Relaxed structures from a DFT study of F2 adsorbed on bare Cu2O(111)

They can include metastable forms and reference structures, such as a clean host or a free molecule. Learned potentials proposed many of the starting structures, and made any amorphous part.

A slab (64 Cu, 2 F and 32 O atoms), relaxed in r2SCAN+rVV10 with the first 48 atoms held:
98
Lattice="11.9648 0 0 -5.9824 10.3618 0 0 0 26" pbc="T T F"
O 3.5 1.739 5
O 9.482 1.739 5
O 0.509 6.92 5
O 6.491 6.92 5
Cu -1.04 2.603 5.627
Cu 4.942 2.603 5.627
Cu -4.031 7.784 5.627
Cu 1.951 7.784 5.627
Cu 3.378 0.077 5.687
Cu 9.361 0.077 5.687
Cu 2.124 2.662 5.716
Cu 8.107 2.662 5.716
Cu 0.387 5.258 5.687
Cu 6.369 5.258 5.687
Cu -0.867 7.843 5.716
Cu 5.116 7.843 5.716
O 0.505 3.472 6.111
O 6.487 3.472 6.111
O -2.486 8.653 6.111
O 3.496 8.653 6.111
Cu -2.011 4.684 6.224
Cu 3.971 4.684 6.224
Cu -5.002 9.865 6.224
Cu 0.98 9.865 6.224
O -0.15 0.395 7.472
O 5.833 0.395 7.472
O -3.141 5.576 7.472
O 2.841 5.576 7.472
Cu 0.05 3.676 7.914
Cu 6.032 3.676 7.914
Cu -2.941 8.857 7.914
Cu 3.041 8.857 7.914
Cu 1.334 1.229 8.211
Cu 4.325 1.218 8.158
Cu 7.316 1.229 8.211
Cu 10.307 1.218 8.158
Cu -1.658 6.41 8.211
Cu 1.334 6.399 8.158
Cu 4.325 6.41 8.211
Cu 7.316 6.399 8.158
Cu 2.772 3.872 8.253
Cu 8.754 3.872 8.253
Cu -0.219 9.053 8.253
Cu 5.763 9.053 8.253
O 2.842 2.11 8.836
O 8.824 2.11 8.836
O -0.149 7.291 8.836
O 5.833 7.291 8.836
O -0.328 3.701 9.725
O 5.8 3.878 9.745
O 2.752 8.924 9.746
O -3.179 9.129 9.731
Cu -1.742 4.748 10.302
Cu 4.228 4.658 10.336
Cu 1.288 9.929 10.278
Cu 1.176 4.511 10.442
Cu 7.281 4.8 10.372
Cu 2.703 7.179 10.364
Cu -3.163 7.407 10.434
Cu 4.248 9.78 10.423
Cu -1.7 10.012 10.435
Cu -0.272 2.012 10.478
Cu 5.845 2.179 10.486
Cu -4.711 9.879 10.46
Cu 8.704 1.792 10.653
Cu 2.948 2.262 10.655
Cu -0.197 6.997 10.654
Cu 5.929 7.296 10.684
O 2.665 5.442 10.991
O -3.192 5.665 11.038
O 11.689 0.288 11.131
O 5.825 0.443 11.09
Cu 8.993 4.399 12.44
O 8.579 1.375 12.467
O 3.028 2.409 12.47
O -0.264 6.661 12.481
O 6.093 7.337 12.528
Cu 0.246 9.562 12.47
Cu 3.672 5.671 12.578
Cu 3.105 0.552 12.704
Cu -1.544 7.958 12.726
Cu -4.312 8.294 12.738
Cu 1.226 2.774 12.847
Cu -0.464 4.877 12.848
Cu 10.086 2.325 12.945
Cu 7.339 2.68 12.884
Cu 4.587 3.276 12.86
Cu 5.463 10.227 12.931
Cu 6.092 5.552 12.951
Cu 1.297 7.483 12.998
Cu 2.671 9.959 12.985
Cu 4.418 7.847 13.19
O -2.784 9.158 13.159
F 1.131 0.796 13.48
O -0.43 3.212 13.478
O 6.154 3.857 13.541
O 2.723 8.286 13.682
F 5.103 9.437 14.51

A slab (64 Cu, 2 F and 32 O atoms), relaxed in r2SCAN+rVV10 with the first 48 atoms held:
98
Lattice="11.9648 0 0 -5.9824 10.3618 0 0 0 26" pbc="T T F"
O 3.5 1.739 5
O 9.482 1.739 5
O 0.509 6.92 5
O 6.491 6.92 5
Cu -1.04 2.603 5.627
Cu 4.942 2.603 5.627
Cu -4.031 7.784 5.627
Cu 1.951 7.784 5.627
Cu 3.378 0.077 5.687
Cu 9.361 0.077 5.687
Cu 2.124 2.662 5.716
Cu 8.107 2.662 5.716
Cu 0.387 5.258 5.687
Cu 6.369 5.258 5.687
Cu -0.867 7.843 5.716
Cu 5.116 7.843 5.716
O 0.505 3.472 6.111
O 6.487 3.472 6.111
O -2.486 8.653 6.111
O 3.496 8.653 6.111
Cu -2.011 4.684 6.224
Cu 3.971 4.684 6.224
Cu -5.002 9.865 6.224
Cu 0.98 9.865 6.224
O -0.15 0.395 7.472
O 5.833 0.395 7.472
O -3.141 5.576 7.472
O 2.841 5.576 7.472
Cu 0.05 3.676 7.914
Cu 6.032 3.676 7.914
Cu -2.941 8.857 7.914
Cu 3.041 8.857 7.914
Cu 1.334 1.229 8.211
Cu 4.325 1.218 8.158
Cu 7.316 1.229 8.211
Cu 10.307 1.218 8.158
Cu -1.658 6.41 8.211
Cu 1.334 6.399 8.158
Cu 4.325 6.41 8.211
Cu 7.316 6.399 8.158
Cu 2.772 3.872 8.253
Cu 8.754 3.872 8.253
Cu -0.219 9.053 8.253
Cu 5.763 9.053 8.253
O 2.842 2.11 8.836
O 8.824 2.11 8.836
O -0.149 7.291 8.836
O 5.833 7.291 8.836
O -0.211 3.891 9.732
O -3.311 8.877 9.725
O 2.747 9.037 9.739
O 5.798 3.756 9.75
Cu 4.297 4.73 10.254
Cu 1.179 9.819 10.342
Cu -4.718 9.943 10.28
Cu 5.714 2.015 10.394
Cu -0.175 2.179 10.449
Cu 7.29 4.618 10.438
Cu 1.29 4.768 10.373
Cu 2.798 7.319 10.446
Cu -1.804 9.704 10.416
Cu 4.249 9.926 10.377
Cu -1.703 4.699 10.479
Cu -3.228 7.188 10.493
Cu 2.894 1.811 10.65
Cu 8.995 2.043 10.663
Cu 5.687 7.014 10.671
Cu -0.226 7.359 10.666
O 5.634 0.278 11.042
O -0.224 0.435 11.028
O 2.808 5.574 11.031
O 8.742 5.478 11.193
Cu 6.003 9.448 12.339
O 2.885 1.478 12.475
O 9.263 1.992 12.485
Cu 3.332 4.411 12.47
O 5.449 6.585 12.466
O -0.229 7.415 12.504
Cu 6.684 0.378 12.621
Cu 1.591 2.744 12.747
Cu -0.006 5.596 12.739
Cu -1.189 3.04 12.819
Cu 9.084 0.225 12.933
Cu 4.467 2.321 12.947
Cu -2.768 4.957 12.942
Cu 4.173 7.845 12.853
Cu -1.959 7.924 12.868
Cu 1.349 8.298 12.879
Cu -3.471 10.089 12.869
Cu 7.583 2.59 12.981
Cu 5.681 4.792 12.97
Cu 6.964 7.498 13.08
O 0.356 3.912 13.233
O 2.905 8.914 13.541
O 5.964 3.094 13.57
O -3.541 8.444 13.565
F 7.553 5.709 13.733
F -2.253 4.049 14.421

A slab (64 Cu, 2 F and 32 O atoms), relaxed in r2SCAN+rVV10 with the first 48 atoms held:
98
Lattice="11.9648 0 0 -5.9824 10.3618 0 0 0 26" pbc="T T F"
O 3.5 1.739 5
O 9.482 1.739 5
O 0.509 6.92 5
O 6.491 6.92 5
Cu -1.04 2.603 5.627
Cu 4.942 2.603 5.627
Cu -4.031 7.784 5.627
Cu 1.951 7.784 5.627
Cu 3.378 0.077 5.687
Cu 9.361 0.077 5.687
Cu 2.124 2.662 5.716
Cu 8.107 2.662 5.716
Cu 0.387 5.258 5.687
Cu 6.369 5.258 5.687
Cu -0.867 7.843 5.716
Cu 5.116 7.843 5.716
O 0.505 3.472 6.111
O 6.487 3.472 6.111
O -2.486 8.653 6.111
O 3.496 8.653 6.111
Cu -2.011 4.684 6.224
Cu 3.971 4.684 6.224
Cu -5.002 9.865 6.224
Cu 0.98 9.865 6.224
O -0.15 0.395 7.472
O 5.833 0.395 7.472
O -3.141 5.576 7.472
O 2.841 5.576 7.472
Cu 0.05 3.676 7.914
Cu 6.032 3.676 7.914
Cu -2.941 8.857 7.914
Cu 3.041 8.857 7.914
Cu 1.334 1.229 8.211
Cu 4.325 1.218 8.158
Cu 7.316 1.229 8.211
Cu 10.307 1.218 8.158
Cu -1.658 6.41 8.211
Cu 1.334 6.399 8.158
Cu 4.325 6.41 8.211
Cu 7.316 6.399 8.158
Cu 2.772 3.872 8.253
Cu 8.754 3.872 8.253
Cu -0.219 9.053 8.253
Cu 5.763 9.053 8.253
O 2.842 2.11 8.836
O 8.824 2.11 8.836
O -0.149 7.291 8.836
O 5.833 7.291 8.836
O -0.298 3.786 9.73
O 5.749 3.847 9.736
O 2.725 8.888 9.74
O -3.25 9.027 9.731
Cu -1.761 4.762 10.317
Cu 4.247 9.824 10.257
Cu 1.253 9.875 10.281
Cu 5.769 2.125 10.436
Cu 1.222 4.581 10.425
Cu 7.221 4.748 10.403
Cu 2.724 7.161 10.415
Cu -4.735 9.879 10.445
Cu -1.753 9.907 10.395
Cu -0.251 2.079 10.464
Cu 4.252 4.667 10.458
Cu -3.259 7.328 10.477
Cu 8.693 1.757 10.645
Cu 2.805 2.11 10.667
Cu -0.335 7.066 10.668
Cu 5.756 7.253 10.671
O 5.756 0.382 11.03
O 11.676 0.333 11.064
O 2.699 5.446 11.1
O 8.711 5.593 11.09
O 8.535 1.283 12.445
Cu 8.984 4.268 12.418
Cu 0.025 9.442 12.383
O 2.834 2.137 12.499
O -0.596 6.678 12.464
O 5.668 7.231 12.509
Cu 4.959 9.924 12.641
Cu 2.827 0.319 12.758
Cu 1.091 2.632 12.811
Cu 7.271 2.565 12.794
Cu 4.442 2.976 12.777
Cu 5.816 5.405 12.823
Cu -1.909 7.91 12.793
Cu 7.196 8.187 12.796
Cu 10.054 2.191 12.948
Cu -0.595 4.868 12.944
Cu 3.242 5.389 12.894
Cu 0.969 7.457 13.143
Cu 2.487 9.909 13.065
O 6.001 3.683 13.332
Cu 4.055 7.804 13.264
O -3.248 8.984 13.316
O -0.504 3.132 13.491
F 1.361 5.323 13.528
O 2.407 8.303 13.859
F 4.12 5.852 14.43

A slab (64 Cu, 2 F and 32 O atoms), relaxed in r2SCAN+rVV10 with the first 48 atoms held:
98
Lattice="11.9648 0 0 -5.9824 10.3618 0 0 0 26" pbc="T T F"
O 3.5 1.739 5
O 9.482 1.739 5
O 0.509 6.92 5
O 6.491 6.92 5
Cu -1.04 2.603 5.627
Cu 4.942 2.603 5.627
Cu -4.031 7.784 5.627
Cu 1.951 7.784 5.627
Cu 3.378 0.077 5.687
Cu 9.361 0.077 5.687
Cu 2.124 2.662 5.716
Cu 8.107 2.662 5.716
Cu 0.387 5.258 5.687
Cu 6.369 5.258 5.687
Cu -0.867 7.843 5.716
Cu 5.116 7.843 5.716
O 0.505 3.472 6.111
O 6.487 3.472 6.111
O -2.486 8.653 6.111
O 3.496 8.653 6.111
Cu -2.011 4.684 6.224
Cu 3.971 4.684 6.224
Cu -5.002 9.865 6.224
Cu 0.98 9.865 6.224
O -0.15 0.395 7.472
O 5.833 0.395 7.472
O -3.141 5.576 7.472
O 2.841 5.576 7.472
Cu 0.05 3.676 7.914
Cu 6.032 3.676 7.914
Cu -2.941 8.857 7.914
Cu 3.041 8.857 7.914
Cu 1.334 1.229 8.211
Cu 4.325 1.218 8.158
Cu 7.316 1.229 8.211
Cu 10.307 1.218 8.158
Cu -1.658 6.41 8.211
Cu 1.334 6.399 8.158
Cu 4.325 6.41 8.211
Cu 7.316 6.399 8.158
Cu 2.772 3.872 8.253
Cu 8.754 3.872 8.253
Cu -0.219 9.053 8.253
Cu 5.763 9.053 8.253
O 2.842 2.11 8.836
O 8.824 2.11 8.836
O -0.149 7.291 8.836
O 5.833 7.291 8.836
O -0.232 3.689 9.747
O 5.724 3.851 9.733
O -3.201 9.034 9.739
O 2.679 8.983 9.722
Cu -1.712 4.67 10.269
Cu 1.28 4.652 10.261
Cu 1.226 9.975 10.314
Cu -0.242 1.964 10.433
Cu 7.226 4.725 10.394
Cu -3.209 7.305 10.432
Cu 2.718 7.264 10.425
Cu 4.202 9.778 10.415
Cu -1.754 9.955 10.437
Cu 5.742 2.162 10.506
Cu 4.248 4.694 10.49
Cu -4.703 9.823 10.483
Cu -0.26 6.924 10.643
Cu 8.658 1.876 10.667
Cu 2.783 2.126 10.67
Cu 5.855 7.259 10.665
O -3.19 5.547 10.995
O 11.687 0.238 11.1
O 5.724 0.429 11.125
O 2.717 5.544 11.09
Cu 9.026 4.296 12.396
O -0.399 6.447 12.445
Cu 0.049 9.425 12.409
O 8.464 1.495 12.474
O 2.742 2.091 12.506
O 5.856 7.303 12.498
Cu 2.007 4.657 12.618
Cu 2.897 0.252 12.748
Cu -4.477 8.11 12.732
Cu 7.143 2.721 12.8
Cu 4.281 3.042 12.772
Cu 5.851 5.484 12.756
Cu -1.665 7.734 12.768
Cu 4.151 7.917 12.81
Cu 11.112 0.04 12.877
Cu 1.118 7.364 12.933
Cu 2.454 10.043 12.94
Cu -0.468 4.716 13.079
Cu 1.069 2.575 13.211
O -2.932 8.88 13.245
Cu 9.95 2.326 13.253
O 5.812 3.792 13.345
O 2.523 8.307 13.477
F 0.947 0.488 13.575
O -0.53 3.126 13.905
F 10.109 0.324 14.382

A slab (64 Cu, 2 F and 32 O atoms), relaxed in r2SCAN+rVV10 with the first 48 atoms held:
98
Lattice="11.9648 0 0 -5.9824 10.3618 0 0 0 26" pbc="T T F"
O 3.5 1.739 5
O 9.482 1.739 5
O 0.509 6.92 5
O 6.491 6.92 5
Cu -1.04 2.603 5.627
Cu 4.942 2.603 5.627
Cu -4.031 7.784 5.627
Cu 1.951 7.784 5.627
Cu 3.378 0.077 5.687
Cu 9.361 0.077 5.687
Cu 2.124 2.662 5.716
Cu 8.107 2.662 5.716
Cu 0.387 5.258 5.687
Cu 6.369 5.258 5.687
Cu -0.867 7.843 5.716
Cu 5.116 7.843 5.716
O 0.505 3.472 6.111
O 6.487 3.472 6.111
O -2.486 8.653 6.111
O 3.496 8.653 6.111
Cu -2.011 4.684 6.224
Cu 3.971 4.684 6.224
Cu -5.002 9.865 6.224
Cu 0.98 9.865 6.224
O -0.15 0.395 7.472
O 5.833 0.395 7.472
O -3.141 5.576 7.472
O 2.841 5.576 7.472
Cu 0.05 3.676 7.914
Cu 6.032 3.676 7.914
Cu -2.941 8.857 7.914
Cu 3.041 8.857 7.914
Cu 1.334 1.229 8.211
Cu 4.325 1.218 8.158
Cu 7.316 1.229 8.211
Cu 10.307 1.218 8.158
Cu -1.658 6.41 8.211
Cu 1.334 6.399 8.158
Cu 4.325 6.41 8.211
Cu 7.316 6.399 8.158
Cu 2.772 3.872 8.253
Cu 8.754 3.872 8.253
Cu -0.219 9.053 8.253
Cu 5.763 9.053 8.253
O 2.842 2.11 8.836
O 8.824 2.11 8.836
O -0.149 7.291 8.836
O 5.833 7.291 8.836
O -0.263 3.714 9.729
O 5.762 3.882 9.727
O 2.801 8.993 9.745
O -3.294 9.052 9.733
Cu -0.399 1.959 10.339
Cu -1.754 9.926 10.302
Cu 1.32 9.926 10.336
Cu 5.753 2.16 10.428
Cu -1.726 4.649 10.369
Cu 1.242 4.602 10.366
Cu 4.241 4.674 10.409
Cu 7.263 4.728 10.398
Cu -3.231 7.338 10.444
Cu 2.765 7.265 10.406
Cu -4.812 9.829 10.501
Cu 4.275 9.81 10.548
Cu 8.785 1.862 10.668
Cu 2.948 1.987 10.681
Cu -0.203 6.978 10.654
Cu 5.823 7.439 10.664
O 5.769 0.395 10.948
O 2.716 5.523 11.016
O -3.19 5.584 11.03
O 11.692 0.345 11.292
Cu 1.066 1.346 12.26
O -0.271 6.492 12.445
Cu -0.235 9.494 12.361
O 8.68 1.712 12.5
O 2.944 1.804 12.538
O 5.779 7.419 12.498
Cu 7.269 2.877 12.648
Cu 4.391 2.927 12.655
Cu -0.209 4.645 12.673
Cu 9.027 4.916 12.723
Cu 5.774 5.596 12.701
Cu 3.042 5.347 12.839
Cu 4.052 7.962 12.83
Cu -4.507 8.081 12.841
Cu 2.487 10.28 12.818
Cu 3.185 0 12.857
Cu 10.336 2.464 12.882
Cu -1.639 7.624 12.916
Cu 1.143 7.574 12.919
O 5.85 3.866 13.121
O 0.137 2.874 13.239
O 2.494 8.602 13.465
O -2.947 8.687 13.497
Cu 1.556 3.728 14.012
F 9.365 4.15 14.295
F 2.953 4.773 14.626

A slab (64 Cu, 2 F and 32 O atoms, net moment 2 μB), relaxed in r2SCAN+rVV10 with the first 48 atoms held:
98
Lattice="11.9648 0 0 -5.9824 10.3618 0 0 0 26" pbc="T T F"
O 3.5 1.739 5
O 9.482 1.739 5
O 0.509 6.92 5
O 6.491 6.92 5
Cu -1.04 2.603 5.627
Cu 4.942 2.603 5.627
Cu -4.031 7.784 5.627
Cu 1.951 7.784 5.627
Cu 3.378 0.077 5.687
Cu 9.361 0.077 5.687
Cu 2.124 2.662 5.716
Cu 8.107 2.662 5.716
Cu 0.387 5.258 5.687
Cu 6.369 5.258 5.687
Cu -0.867 7.843 5.716
Cu 5.116 7.843 5.716
O 0.505 3.472 6.111
O 6.487 3.472 6.111
O -2.486 8.653 6.111
O 3.496 8.653 6.111
Cu -2.011 4.684 6.224
Cu 3.971 4.684 6.224
Cu -5.002 9.865 6.224
Cu 0.98 9.865 6.224
O -0.15 0.395 7.472
O 5.833 0.395 7.472
O -3.141 5.576 7.472
O 2.841 5.576 7.472
Cu 0.05 3.676 7.914
Cu 6.032 3.676 7.914
Cu -2.941 8.857 7.914
Cu 3.041 8.857 7.914
Cu 1.334 1.229 8.211
Cu 4.325 1.218 8.158
Cu 7.316 1.229 8.211
Cu 10.307 1.218 8.158
Cu -1.658 6.41 8.211
Cu 1.334 6.399 8.158
Cu 4.325 6.41 8.211
Cu 7.316 6.399 8.158
Cu 2.772 3.872 8.253
Cu 8.754 3.872 8.253
Cu -0.219 9.053 8.253
Cu 5.763 9.053 8.253
O 2.842 2.11 8.836
O 8.824 2.11 8.836
O -0.149 7.291 8.836
O 5.833 7.291 8.836
O 5.776 3.834 9.737
O -3.208 9.043 9.732
O 2.654 8.968 9.717
O -0.227 3.724 9.752
Cu 1.277 4.624 10.347
Cu -1.701 4.705 10.293
Cu 1.213 9.969 10.305
Cu -0.269 1.997 10.418
Cu 7.265 4.744 10.371
Cu -3.184 7.319 10.425
Cu 2.737 7.265 10.431
Cu 4.174 9.74 10.428
Cu -4.733 9.837 10.427
Cu -1.746 9.943 10.431
Cu 5.76 2.132 10.467
Cu 4.288 4.669 10.456
Cu 8.773 1.83 10.665
Cu 2.775 2.056 10.681
Cu -0.202 6.972 10.652
Cu 5.817 7.262 10.668
O 2.748 5.522 11.036
O -3.179 5.577 11.02
O 11.646 0.258 11.059
O 5.728 0.42 11.133
Cu 9.042 4.321 12.421
Cu 0.093 9.43 12.426
O 8.662 1.421 12.481
O 2.787 2.026 12.525
O -0.295 6.524 12.457
O 5.866 7.251 12.504
Cu 4.368 2.957 12.717
Cu 5.923 5.422 12.727
Cu -4.504 8.151 12.731
Cu 2.965 0.204 12.758
Cu 0.195 0.348 12.805
Cu 7.299 2.632 12.772
Cu 2.56 4.983 12.771
Cu -1.627 7.751 12.772
Cu 4.174 7.85 12.877
Cu 2.531 10.006 12.937
Cu 1.208 7.429 13.019
Cu 10.128 2.326 13.135
Cu -0.498 4.798 13.053
O 5.932 3.696 13.222
O -2.932 8.848 13.28
Cu 1.194 2.6 13.431
O 2.613 8.347 13.625
O -0.49 3.217 13.89
F 2.209 4.164 14.337
F 0.922 0.706 14.408

A slab (64 Cu, 2 F and 32 O atoms), relaxed in r2SCAN+rVV10 with the first 48 atoms held:
98
Lattice="11.9648 0 0 -5.9824 10.3618 0 0 0 26" pbc="T T F"
O 3.5 1.739 5
O 9.482 1.739 5
O 0.509 6.92 5
O 6.491 6.92 5
Cu -1.04 2.603 5.627
Cu 4.942 2.603 5.627
Cu -4.031 7.784 5.627
Cu 1.951 7.784 5.627
Cu 3.378 0.077 5.687
Cu 9.361 0.077 5.687
Cu 2.124 2.662 5.716
Cu 8.107 2.662 5.716
Cu 0.387 5.258 5.687
Cu 6.369 5.258 5.687
Cu -0.867 7.843 5.716
Cu 5.116 7.843 5.716
O 0.505 3.472 6.111
O 6.487 3.472 6.111
O -2.486 8.653 6.111
O 3.496 8.653 6.111
Cu -2.011 4.684 6.224
Cu 3.971 4.684 6.224
Cu -5.002 9.865 6.224
Cu 0.98 9.865 6.224
O -0.15 0.395 7.472
O 5.833 0.395 7.472
O -3.141 5.576 7.472
O 2.841 5.576 7.472
Cu 0.05 3.676 7.914
Cu 6.032 3.676 7.914
Cu -2.941 8.857 7.914
Cu 3.041 8.857 7.914
Cu 1.334 1.229 8.211
Cu 4.325 1.218 8.158
Cu 7.316 1.229 8.211
Cu 10.307 1.218 8.158
Cu -1.658 6.41 8.211
Cu 1.334 6.399 8.158
Cu 4.325 6.41 8.211
Cu 7.316 6.399 8.158
Cu 2.772 3.872 8.253
Cu 8.754 3.872 8.253
Cu -0.219 9.053 8.253
Cu 5.763 9.053 8.253
O 2.842 2.11 8.836
O 8.824 2.11 8.836
O -0.149 7.291 8.836
O 5.833 7.291 8.836
O -0.273 3.717 9.726
O 5.754 3.884 9.729
O -3.289 9.024 9.736
O 2.82 9.01 9.75
Cu -0.397 1.963 10.335
Cu 1.234 4.615 10.35
Cu -1.751 9.91 10.297
Cu 1.323 9.924 10.337
Cu 5.754 2.162 10.431
Cu -1.739 4.643 10.377
Cu 4.233 4.681 10.41
Cu 7.256 4.713 10.423
Cu 2.768 7.278 10.406
Cu -3.23 7.31 10.456
Cu -4.802 9.821 10.496
Cu 4.288 9.826 10.577
Cu 8.76 1.888 10.668
Cu 2.982 1.975 10.671
Cu -0.207 6.989 10.654
Cu 5.804 7.426 10.664
O 5.764 0.393 10.942
O 2.705 5.531 11.011
O -3.199 5.563 11.073
O 11.726 0.363 11.299
Cu 1.096 1.361 12.287
O -0.262 6.51 12.447
Cu -0.242 9.505 12.366
O 8.63 1.737 12.499
O 2.969 1.756 12.524
O 5.749 7.436 12.497
Cu -0.211 4.655 12.636
Cu 4.374 2.927 12.695
Cu 7.224 2.908 12.672
Cu 5.728 5.616 12.715
Cu 9.064 4.881 12.752
Cu 2.991 5.35 12.841
Cu 4.028 8 12.825
Cu -4.529 8.082 12.829
Cu -2.79 10.311 12.849
Cu 2.451 10.303 12.828
Cu 10.288 2.497 12.889
Cu -1.644 7.621 12.927
Cu 1.145 7.598 12.93
O 0.124 2.862 13.166
O 5.813 3.893 13.17
O 2.481 8.634 13.498
O -2.971 8.654 13.523
Cu 1.518 3.701 14.001
F 9.427 4.11 14.32
F 2.89 4.759 14.63

A slab (64 Cu and 32 O atoms), relaxed in r2SCAN+rVV10 with the first 48 atoms held:
96
Lattice="11.9648 0 0 -5.9824 10.3618 0 0 0 26" pbc="T T F"
O 3.5 1.739 5
O 9.482 1.739 5
O 0.509 6.92 5
O 6.491 6.92 5
Cu -1.04 2.603 5.627
Cu 4.942 2.603 5.627
Cu -4.031 7.784 5.627
Cu 1.951 7.784 5.627
Cu 3.378 0.077 5.687
Cu 9.361 0.077 5.687
Cu 2.124 2.662 5.716
Cu 8.107 2.662 5.716
Cu 0.387 5.258 5.687
Cu 6.369 5.258 5.687
Cu -0.867 7.843 5.716
Cu 5.116 7.843 5.716
O 0.505 3.472 6.111
O 6.487 3.472 6.111
O -2.486 8.653 6.111
O 3.496 8.653 6.111
Cu -2.011 4.684 6.224
Cu 3.971 4.684 6.224
Cu -5.002 9.865 6.224
Cu 0.98 9.865 6.224
O -0.15 0.395 7.472
O 5.833 0.395 7.472
O -3.141 5.576 7.472
O 2.841 5.576 7.472
Cu 0.05 3.676 7.914
Cu 6.032 3.676 7.914
Cu -2.941 8.857 7.914
Cu 3.041 8.857 7.914
Cu 1.334 1.229 8.211
Cu 4.325 1.218 8.158
Cu 7.316 1.229 8.211
Cu 10.307 1.218 8.158
Cu -1.658 6.41 8.211
Cu 1.334 6.399 8.158
Cu 4.325 6.41 8.211
Cu 7.316 6.399 8.158
Cu 2.772 3.872 8.253
Cu 8.754 3.872 8.253
Cu -0.219 9.053 8.253
Cu 5.763 9.053 8.253
O 2.842 2.11 8.836
O 8.824 2.11 8.836
O -0.149 7.291 8.836
O 5.833 7.291 8.836
O -0.263 3.782 9.728
O 5.762 3.784 9.746
O 2.75 8.917 9.74
O -3.256 8.975 9.738
Cu 1.27 4.702 10.248
Cu -1.752 4.737 10.28
Cu -4.773 9.893 10.29
Cu -1.739 9.854 10.337
Cu 1.278 9.889 10.311
Cu -0.255 2.055 10.403
Cu 5.761 2.053 10.433
Cu 4.283 4.666 10.432
Cu 7.246 4.685 10.418
Cu 2.766 7.197 10.447
Cu -3.199 7.256 10.442
Cu 4.244 9.77 10.434
Cu 2.846 1.844 10.673
Cu 8.716 1.849 10.666
Cu -0.19 6.936 10.667
Cu 5.838 7.157 10.668
O 5.74 0.315 11.064
O 11.681 0.34 11.1
O 2.757 5.469 11.109
O 8.746 5.54 11.123
Cu 2.377 4.061 12.327
Cu -0.123 9.204 12.266
Cu 9.097 4.155 12.381
O -0.182 6.254 12.434
O 2.924 1.385 12.493
O 8.595 1.431 12.483
O 5.886 7.029 12.512
Cu -5.535 9.854 12.643
Cu 4.322 2.553 12.801
Cu 7.187 2.575 12.799
Cu 5.832 5.204 12.765
Cu 4.252 7.824 12.807
Cu 2.503 9.981 12.826
Cu -0.2 4.453 12.895
Cu 1.25 7.337 12.881
Cu -1.564 7.363 12.946
Cu 1.296 2.064 13.013
Cu 10.206 2.149 12.989
Cu 7.492 7.738 13.017
Cu -3.03 9.967 12.978
O 5.747 3.507 13.348
O 2.64 8.306 13.466
O -0.218 2.798 13.646
O -2.903 8.309 13.681
